Relaxed structures from a DFT study of the midpoint of the slip by 1/6[11-2] on (111) in a random fcc Al0.917Zn0.083 alloy

They can include metastable forms and reference structures, such as a clean host or a free molecule. Learned potentials proposed many of the starting structures, and made any amorphous part.

The alloy (Al66Zn6), relaxed in r2SCAN with the slip held at 50% of its length:
72
Lattice="8.4565 -4.8823 0 0 9.7647 0 -0.7047 0.4069 13.9291" pbc="T T T"
Al 0.704 6.129 1.244
Al 2.088 8.534 1.243
Al 4.928 -1.229 1.278
Al 7.752 -1.213 1.28
Al 0.702 1.226 1.29
Al 3.52 1.22 1.28
Al 6.34 1.223 1.294
Al 2.122 3.672 1.275
Al 4.958 3.661 1.295
Zn 7.736 3.667 1.333
Al 3.541 6.094 1.286
Al 6.354 6.084 1.293
Al 7.746 -2.852 3.598
Al 3.514 -0.41 3.579
Al 6.337 -0.404 3.593
Al 2.115 2.039 3.597
Al 4.93 2.043 3.603
Al 7.747 2.048 3.593
Al 0.704 4.486 3.579
Al 3.533 4.473 3.596
Zn 6.34 4.474 3.615
Al 2.111 6.919 3.58
Al 4.937 6.907 3.594
Al 0.692 9.356 3.591
Al 6.339 -2.038 5.906
Al 2.117 0.417 5.897
Al 4.926 0.415 5.899
Al 7.749 0.406 5.897
Al 0.71 2.85 5.899
Zn 3.525 2.854 5.906
Al 6.339 2.853 5.903
Al 2.115 5.286 5.895
Al 4.93 5.279 5.9
Al 7.747 5.283 5.9
Al 0.699 7.734 5.904
Al 3.519 7.73 5.896
Al 4.931 -1.222 8.208
Al 7.754 -1.221 8.213
Al 0.701 1.215 8.21
Al 3.525 1.226 8.208
Al 6.345 1.225 8.21
Al 2.115 3.664 8.206
Al 4.94 3.658 8.208
Zn 7.752 3.662 8.206
Al 0.698 6.107 8.21
Al 3.523 6.102 8.205
Al 6.346 6.092 8.212
Al 2.104 8.545 8.209
Al 7.759 -2.849 10.529
Al 3.525 -0.408 10.513
Al 6.353 -0.409 10.516
Al 2.114 2.041 10.515
Al 4.939 2.037 10.529
Al 7.755 2.035 10.511
Zn 0.706 4.478 10.501
Al 3.516 4.475 10.515
Al 6.35 4.471 10.524
Al 2.108 6.909 10.509
Al 4.933 6.914 10.516
Al 0.7 9.351 10.514
Al 6.342 -2.048 12.835
Al 2.118 0.405 12.814
Al 4.943 0.409 12.832
Al 7.76 0.403 12.811
Al 0.708 2.846 12.823
Al 3.531 2.859 12.836
Al 2.102 5.301 12.82
Al 4.921 5.296 12.824
Zn 0.716 7.721 12.78
Al 3.508 7.731 12.824
Al 6.369 2.858 12.864
Al 7.757 5.259 12.864

The alloy (Al66Zn6), relaxed in r2SCAN with the slip held at 50% of its length:
72
Lattice="8.4565 -4.8823 0 0 9.7647 0 0 -0.8137 13.9303" pbc="T T T"
Al 7.059 -4.067 1.183
Al 2.805 -1.631 1.176
Al 5.639 -1.627 1.186
Al 1.401 0.797 1.205
Al 4.229 0.813 1.202
Al 7.054 0.81 1.19
Al 0.006 3.257 1.191
Al 2.819 3.257 1.197
Al 5.664 3.255 1.219
Zn 8.445 3.258 1.179
Al 1.395 5.719 1.196
Al 4.229 5.699 1.194
Al 1.382 8.143 3.546
Al 8.447 -4.063 3.589
Al 4.223 -1.623 3.565
Al 7.041 -1.625 3.579
Al 2.818 0.816 3.586
Al 5.645 0.828 3.579
Al 8.447 0.817 3.593
Al 1.406 3.257 3.584
Al 4.232 3.25 3.588
Zn 7.059 3.25 3.592
Al 2.814 5.703 3.579
Al 5.647 5.681 3.569
Al 7.044 -3.255 5.892
Al 2.817 -0.808 5.877
Al 5.631 -0.804 5.885
Al 8.453 -0.814 5.894
Al 1.414 1.627 5.894
Zn 4.231 1.627 5.901
Al 7.042 1.633 5.899
Al 2.82 4.065 5.893
Al 5.637 4.061 5.886
Al 8.451 4.062 5.885
Al 1.403 6.517 5.894
Al 4.227 6.51 5.881
Al 5.637 -2.441 8.195
Al 1.407 -0.008 8.197
Al 4.226 0.003 8.193
Al 7.048 0.005 8.198
Al 0.003 2.442 8.202
Al 2.819 2.442 8.2
Al 5.641 2.441 8.197
Al 1.403 4.886 8.2
Al 4.229 4.882 8.197
Al 7.053 4.873 8.196
Zn 0.002 7.324 8.2
Al 2.812 7.322 8.194
Al 4.228 -1.631 10.503
Al 7.057 -1.626 10.506
Al 0.008 0.82 10.507
Al 2.815 0.818 10.506
Al 5.638 0.813 10.509
Al 7.056 3.25 10.502
Zn 1.41 3.259 10.503
Al 4.221 3.254 10.511
Al 0.007 5.695 10.503
Al 2.812 5.687 10.507
Al 5.641 5.693 10.504
Al 1.408 8.129 10.507
Al 7.051 -3.257 12.81
Al 2.816 -0.818 12.813
Al 5.643 -0.812 12.813
Al 1.411 1.628 12.81
Al 4.237 1.629 12.825
Al 7.068 1.628 12.82
Al 0.009 4.071 12.806
Al 2.809 4.076 12.816
Al 5.64 4.067 12.814
Zn 1.406 6.502 12.801
Al 4.219 6.507 12.809
Al 0.011 8.937 12.813

The alloy (Al66Zn6), relaxed in r2SCAN with the slip held at 50% of its length:
72
Lattice="8.4565 -4.8823 0 0 9.7647 0 0.7047 0.4069 13.9271" pbc="T T T"
Al 5.636 -1.625 1.182
Al 8.457 -1.629 1.185
Al 1.405 0.807 1.179
Al 4.232 0.818 1.185
Al 7.046 0.822 1.187
Al 2.825 3.258 1.183
Al 5.65 3.255 1.194
Zn 8.462 3.255 1.153
Al 1.403 5.708 1.17
Al 4.227 5.694 1.189
Al 7.055 5.685 1.177
Al 2.802 8.139 1.179
Zn 7.053 4.068 3.435
Al 8.442 -3.269 3.499
Al 4.224 -0.804 3.492
Al 7.045 -0.803 3.497
Al 2.805 1.619 3.481
Al 8.453 1.641 3.464
Al 5.639 1.656 3.533
Al 1.412 4.067 3.488
Al 4.253 4.058 3.53
Al 2.817 6.511 3.498
Al 5.638 6.511 3.481
Al 1.381 8.944 3.491
Al 7.732 2.862 5.828
Al 6.343 5.262 5.833
Al 4.929 -2.038 5.871
Al 7.752 -2.042 5.878
Al 0.715 0.408 5.896
Al 3.532 0.42 5.874
Al 6.337 0.408 5.888
Zn 4.925 2.845 5.924
Al 2.128 2.852 5.875
Al 0.699 5.297 5.865
Al 3.522 5.29 5.888
Al 2.101 7.741 5.886
Al 7.754 -3.673 8.185
Al 3.514 -1.222 8.183
Al 6.342 -1.223 8.186
Al 2.112 1.215 8.19
Al 4.931 1.221 8.193
Al 7.756 1.235 8.177
Al 0.708 3.665 8.185
Al 3.521 3.661 8.196
Al 6.352 3.659 8.173
Al 2.108 6.109 8.194
Al 4.939 6.098 8.177
Zn 0.699 8.544 8.202
Al 6.344 -2.851 10.495
Al 2.113 -0.417 10.495
Al 4.933 -0.41 10.492
Al 7.763 -0.403 10.488
Al 0.71 2.04 10.493
Al 3.52 2.037 10.496
Al 6.345 2.034 10.493
Zn 2.115 4.478 10.493
Al 4.93 4.473 10.489
Al 7.757 4.471 10.494
Al 0.711 6.917 10.498
Al 3.52 6.909 10.492
Al 4.923 -2.036 12.805
Al 7.754 -2.036 12.803
Al 0.714 0.394 12.8
Al 3.522 0.4 12.801
Al 6.347 0.408 12.8
Al 4.939 2.848 12.803
Al 7.77 2.849 12.811
Al 2.114 2.85 12.8
Al 0.71 5.292 12.799
Al 3.519 5.293 12.798
Al 6.345 5.288 12.804
Zn 2.118 7.726 12.795

The alloy (Al66Zn6), relaxed in r2SCAN with the slip held at 50% of its length:
72
Lattice="8.4565 -4.8823 0 0 9.7647 0 -0.7047 0.4069 13.9319" pbc="T T T"
Al 5.638 -1.625 1.167
Al 1.405 0.808 1.169
Al 4.229 0.817 1.17
Al 7.051 0.82 1.169
Al 0 3.254 1.173
Al 2.819 3.258 1.167
Al 5.655 3.256 1.172
Al 1.402 5.711 1.164
Al 4.231 5.701 1.163
Al 7.057 5.681 1.174
Zn 0 8.132 1.163
Al 2.802 8.137 1.163
Al 5.643 -3.257 3.468
Al 4.225 -0.812 3.473
Al 7.047 -0.808 3.484
Al -0.004 1.616 3.492
Al 2.82 1.629 3.477
Al 5.644 1.64 3.485
Al 1.405 4.072 3.477
Al 4.233 4.069 3.464
Zn 7.046 4.064 3.469
Al -0.014 6.527 3.473
Al 2.817 6.51 3.471
Al 1.385 8.949 3.466
Zn 4.239 2.446 5.749
Al 4.228 -2.439 5.778
Al 7.048 -2.439 5.797
Al 2.811 -0.003 5.773
Al 5.63 0.024 5.8
Al 1.424 2.436 5.799
Al 7.038 2.461 5.823
Al -0.003 4.887 5.8
Al 2.824 4.865 5.784
Al 5.627 4.889 5.755
Al 1.411 7.313 5.774
Al -0.017 9.746 5.812
Al 3.532 1.237 8.134
Al 4.943 3.647 8.131
Al 4.931 -1.226 8.167
Al 7.751 -1.221 8.188
Al 0.704 1.221 8.18
Al 6.361 1.211 8.198
Al 2.097 3.681 8.193
Zn 7.749 3.659 8.208
Al 0.698 6.118 8.183
Al 3.523 6.1 8.164
Al 6.346 6.079 8.164
Al 2.1 8.547 8.162
Al 7.755 -2.846 10.488
Al 3.521 -0.405 10.466
Al 6.353 -0.409 10.489
Al 2.115 2.037 10.482
Al 4.934 2.035 10.476
Al 7.764 2.032 10.498
Zn 0.706 4.482 10.501
Al 3.523 4.475 10.48
Al 6.344 4.468 10.478
Al 2.11 6.911 10.485
Al 4.932 6.914 10.478
Al 0.702 9.349 10.491
Al 6.344 -2.041 12.796
Al 2.113 0.4 12.787
Al 4.937 0.408 12.788
Al 7.76 0.408 12.792
Al 0.706 2.848 12.788
Al 3.531 2.85 12.795
Al 6.36 2.849 12.797
Al 2.11 5.297 12.789
Al 4.935 5.29 12.789
Al 7.759 5.27 12.797
Zn 0.705 7.727 12.794
Al 3.515 7.733 12.786

The alloy (Al66Zn6), relaxed in r2SCAN with the slip held at 50% of its length:
72
Lattice="8.4565 -4.8823 0 0 9.7647 0 0 -0.8137 13.9267" pbc="T T T"
Al 7.059 -4.085 1.163
Al 2.803 -1.626 1.15
Al 5.636 -1.628 1.158
Al 1.406 0.806 1.157
Al 4.224 0.814 1.156
Al 7.049 0.821 1.159
Al 0.001 3.256 1.162
Al 2.821 3.259 1.16
Al 5.654 3.256 1.163
Zn 8.455 3.254 1.164
Al 1.403 5.713 1.155
Al 4.233 5.7 1.157
Al 5.647 -3.263 3.468
Al 8.452 -3.257 3.471
Al 1.391 -0.815 3.457
Al 4.225 -0.814 3.463
Al 7.045 -0.809 3.472
Al 2.816 1.628 3.469
Al 5.633 1.634 3.469
Al 8.446 1.643 3.459
Al 1.408 4.073 3.468
Al 4.236 4.066 3.471
Zn 7.04 4.07 3.463
Al 2.821 6.511 3.465
Al 8.447 -4.885 5.758
Al 4.231 -2.443 5.77
Al 7.052 -2.441 5.79
Al 2.821 0.008 5.765
Al 5.636 0.011 5.78
Al 8.454 -0.001 5.779
Al 1.413 2.441 5.789
Zn 4.222 2.442 5.771
Al 7.039 2.447 5.761
Al 2.819 4.873 5.781
Al 5.633 4.878 5.773
Al 1.404 7.327 5.76
Zn 8.453 3.26 8.027
Al 7.059 -4.088 8.092
Al 2.826 -1.627 8.06
Al 5.65 -1.629 8.091
Al 1.399 0.781 8.075
Al 4.225 0.82 8.083
Al 7.057 0.829 8.095
Al 0.015 3.253 8.127
Al 2.797 3.254 8.119
Al 5.627 3.252 8.065
Al 1.399 5.727 8.08
Al 4.227 5.693 8.088
Al 7.073 3.251 10.427
Al 1.394 8.127 10.428
Al 4.216 -1.631 10.459
Al 7.042 -1.626 10.49
Al 0.012 0.845 10.478
Al 2.805 0.826 10.459
Al 5.639 0.812 10.472
Zn 1.415 3.257 10.512
Al 4.238 3.254 10.472
Al 0.013 5.667 10.486
Al 2.809 5.682 10.464
Al 5.645 5.695 10.468
Al 7.049 -3.258 12.786
Al 2.808 -0.824 12.762
Al 5.637 -0.813 12.781
Al 1.412 1.628 12.784
Al 4.232 1.626 12.78
Al 7.07 1.63 12.783
Al 0.008 4.073 12.787
Al 2.815 4.078 12.781
Al 5.65 4.065 12.771
Zn 1.41 6.51 12.789
Al 4.218 6.508 12.772
Al 0.01 8.935 12.772

The alloy (Al66Zn6), relaxed in r2SCAN with the slip held at 50% of its length:
72
Lattice="8.4565 -4.8823 0 0 9.7647 0 0.7047 0.4069 13.9272" pbc="T T T"
Al 5.633 -1.625 1.149
Al 8.459 -1.621 1.129
Al 1.408 0.815 1.14
Al 4.228 0.813 1.143
Al 7.054 0.818 1.132
Al 2.819 3.252 1.148
Al 1.398 5.709 1.146
Al 2.803 8.142 1.148
Al 5.658 3.251 1.152
Zn 8.453 3.252 1.168
Al 4.234 5.699 1.156
Al 7.053 5.682 1.165
Al 7.046 -0.808 3.448
Al 1.391 8.954 3.446
Al 8.454 -3.257 3.453
Al 4.224 -0.814 3.455
Al 2.822 1.627 3.46
Al 5.638 1.634 3.456
Al 8.445 1.644 3.451
Al 1.407 4.071 3.452
Al 4.239 4.063 3.455
Zn 7.042 4.068 3.461
Al 2.814 6.512 3.454
Al 5.639 6.504 3.461
Al 7.045 -2.441 5.762
Al 2.819 0.005 5.764
Al 5.635 0.009 5.757
Al 8.457 0 5.76
Al 1.415 2.437 5.767
Zn 4.23 2.442 5.762
Al 7.04 2.45 5.761
Al 2.823 4.876 5.761
Al 5.632 4.875 5.765
Al 8.448 4.879 5.756
Al 1.404 7.33 5.762
Al 4.223 7.324 5.769
Al 5.64 -1.63 8.069
Al 8.459 -1.633 8.068
Al 1.404 0.799 8.08
Al 4.231 0.818 8.057
Al 7.049 0.818 8.059
Al 2.821 3.254 8.064
Al 5.641 3.256 8.067
Zn 8.461 3.263 8.053
Al 1.409 5.701 8.065
Al 4.221 5.699 8.085
Al 7.049 5.689 8.074
Al 2.807 8.136 8.088
Al 8.443 1.631 10.338
Zn 1.403 4.064 10.335
Al 8.471 -3.248 10.401
Al 4.249 -0.811 10.365
Al 7.068 -0.818 10.38
Al 2.827 1.621 10.365
Al 5.639 1.632 10.37
Al 4.21 4.07 10.392
Al 7.053 4.07 10.373
Al 2.797 6.507 10.426
Al 5.636 6.508 10.39
Al 1.418 8.935 10.427
Al 3.509 0.393 12.749
Al 2.105 2.856 12.725
Al 0.725 5.291 12.712
Al 4.915 -2.028 12.766
Al 7.735 -2.041 12.782
Al 0.704 0.399 12.793
Al 6.346 0.406 12.753
Al 4.939 2.84 12.764
Al 7.786 2.846 12.752
Al 3.54 5.296 12.795
Al 6.351 5.283 12.772
Zn 2.12 7.734 12.812
